Relaxed structures: CsGaSe2

In CsGaSe2, a fraction x of the Ga atoms was replaced by In. Every composition used one cell of 8 atoms with 2 of these sites, and the atoms and the lattice relaxed.

CsGaSe2 (C2/c), relaxed in optB88-vdW (VASP):
{"group": "C2/c", "cell": {"a": 7.654, "b": 12.451, "c": 6.249, "beta": 114.4}, "sites": [["Cs", "4e", 0, 0.139, 0.75], ["Ga", "4e", 0, 0.4966, 0.25], ["Se", "8f", 0.1887, 0.3911, 0.6011]]}

CsGaSe2 (C2/c), relaxed in SCAN+rVV10 (VASP):
{"group": "C2/c", "cell": {"a": 7.564, "b": 12.535, "c": 6.172, "beta": 114.1}, "sites": [["Cs", "4e", 0, 0.1406, 0.75], ["Ga", "4e", 0, 0.4969, 0.25], ["Se", "8f", 0.1874, 0.3933, 0.5987]]}

CsGaSe2 (C2/c), relaxed in r2SCAN+D4 (our DFT code):
{"group": "C2/c", "cell": {"a": 7.663, "b": 12.563, "c": 6.177, "beta": 113.77}, "sites": [["Cs", "4e", 0, 0.1403, 0.75], ["Ga", "4e", 0, 0.497, 0.25], ["Se", "8f", 0.1855, 0.3943, 0.5979]]}

CsGaSe2 (C2/c), relaxed in LDA (CP2K):
{"group": "C2/c", "cell": {"a": 7.46, "b": 12.101, "c": 6.124, "beta": 114.09}, "sites": [["Cs", "4e", 0, 0.1377, 0.25], ["Ga", "4e", 0, 0.4962, 0.75], ["Se", "8f", 0.1901, 0.3896, 0.1009]]}

Cs2InGaSe4 (C2), relaxed in PBEsol (our DFT code):
{"group": "C2", "cell": {"a": 7.849, "b": 12.242, "c": 6.387, "beta": 114.46}, "sites": [["Cs", "2a", 0, 0.8636, 0], ["Cs", "2b", 0, 0.1381, 0.5], ["Ga", "2a", 0, 0.4952, 0], ["In", "2b", 0, 0.5061, 0.5], ["Se", "4c", 0.1914, 0.3883, 0.3369], ["Se", "4c", 0.1943, 0.6101, 0.8759]]}

Cs2InGaSe4 (C2), relaxed in optB88-vdW (VASP):
{"group": "C2", "cell": {"a": 7.847, "b": 12.343, "c": 6.479, "beta": 115.22}, "sites": [["Cs", "2a", 0, 0.863, 0], ["Cs", "2b", 0, 0.1392, 0.5], ["Ga", "2a", 0, 0.4949, 0], ["In", "2b", 0, 0.5064, 0.5], ["Se", "4c", 0.1937, 0.3869, 0.34], ["Se", "4c", 0.1966, 0.6114, 0.8784]]}

Cs2InGaSe4 (C2), relaxed in SCAN+rVV10 (VASP):
{"group": "C2", "cell": {"a": 7.79, "b": 12.413, "c": 6.393, "beta": 114.48}, "sites": [["Cs", "2a", 0, 0.8602, 0], ["Cs", "2b", 0, 0.1403, 0.5], ["Ga", "2a", 0, 0.4944, 0], ["In", "2b", 0, 0.5084, 0.5], ["Se", "4c", 0.1904, 0.3896, 0.3374], ["Se", "4c", 0.1955, 0.6088, 0.8764]]}

Cs2InGaSe4 (C2), relaxed in r2SCAN+D4 (our DFT code):
{"group": "C2", "cell": {"a": 7.861, "b": 12.482, "c": 6.411, "beta": 114.52}, "sites": [["Cs", "2a", 0, 0.8615, 0], ["Cs", "2b", 0, 0.1403, 0.5], ["Ga", "2a", 0, 0.4955, 0], ["In", "2b", 0, 0.5058, 0.5], ["Se", "4c", 0.1899, 0.3904, 0.3356], ["Se", "4c", 0.1927, 0.6081, 0.8747]]}

Cs2InGaSe4 (C2), relaxed in HSE06 (VASP):
{"group": "C2", "cell": {"a": 8.172, "b": 12.552, "c": 6.448, "beta": 114.68}, "sites": [["Cs", "2a", 0, 0.8615, 0], ["Cs", "2b", 0, 0.1401, 0.5], ["Ga", "2a", 0, 0.4951, 0], ["In", "2b", 0, 0.5061, 0.5], ["Se", "4c", 0.185, 0.3932, 0.3378], ["Se", "4c", 0.1873, 0.6054, 0.8759]]}

Cs2InGaSe4 (C2), relaxed in LDA (CP2K):
{"group": "C2", "cell": {"a": 7.646, "b": 11.99, "c": 6.347, "beta": 114.78}, "sites": [["Cs", "2a", 0, 0.8644, 0], ["Cs", "2b", 0, 0.1378, 0.5], ["Ga", "2a", 0, 0.4947, 0], ["In", "2b", 0, 0.5066, 0.5], ["Se", "4c", 0.1948, 0.3853, 0.3386], ["Se", "4c", 0.1981, 0.6129, 0.8777]]}

CsInSe2 (C2/c), relaxed in optB88-vdW (VASP):
{"group": "C2/c", "cell": {"a": 8.138, "b": 12.169, "c": 6.694, "beta": 116.82}, "sites": [["Cs", "4e", 0, 0.1362, 0.75], ["In", "4e", 0, 0.4915, 0.25], ["Se", "8f", 0.2021, 0.3837, 0.6222]]}

CsInSe2 (C2/c), relaxed in r2SCAN+D4 (our DFT code):
{"group": "C2/c", "cell": {"a": 8.161, "b": 12.329, "c": 6.63, "beta": 116.15}, "sites": [["Cs", "4e", 0, 0.1376, 0.75], ["In", "4e", 0, 0.4921, 0.25], ["Se", "8f", 0.1977, 0.3874, 0.6181]]}

CsInSe2 (C2/c), relaxed in HSE06 (VASP) (doubtful: it relaxed to a cell whose proportions differ from the given one's by over 8%):
{"group": "C2/c", "cell": {"a": 8.894, "b": 12.211, "c": 6.758, "beta": 118.99}, "sites": [["Cs", "4e", 0, 0.136, 0.75], ["In", "4e", 0, 0.4917, 0.25], ["Se", "8f", 0.187, 0.3904, 0.63]]}

CsInSe2 (C2/c), relaxed in LDA (CP2K):
{"group": "C2/c", "cell": {"a": 7.921, "b": 11.828, "c": 6.552, "beta": 116.36}, "sites": [["Cs", "4e", 0, 0.1348, 0.75], ["In", "4e", 0, 0.4917, 0.25], ["Se", "8f", 0.2033, 0.382, 0.6206]]}
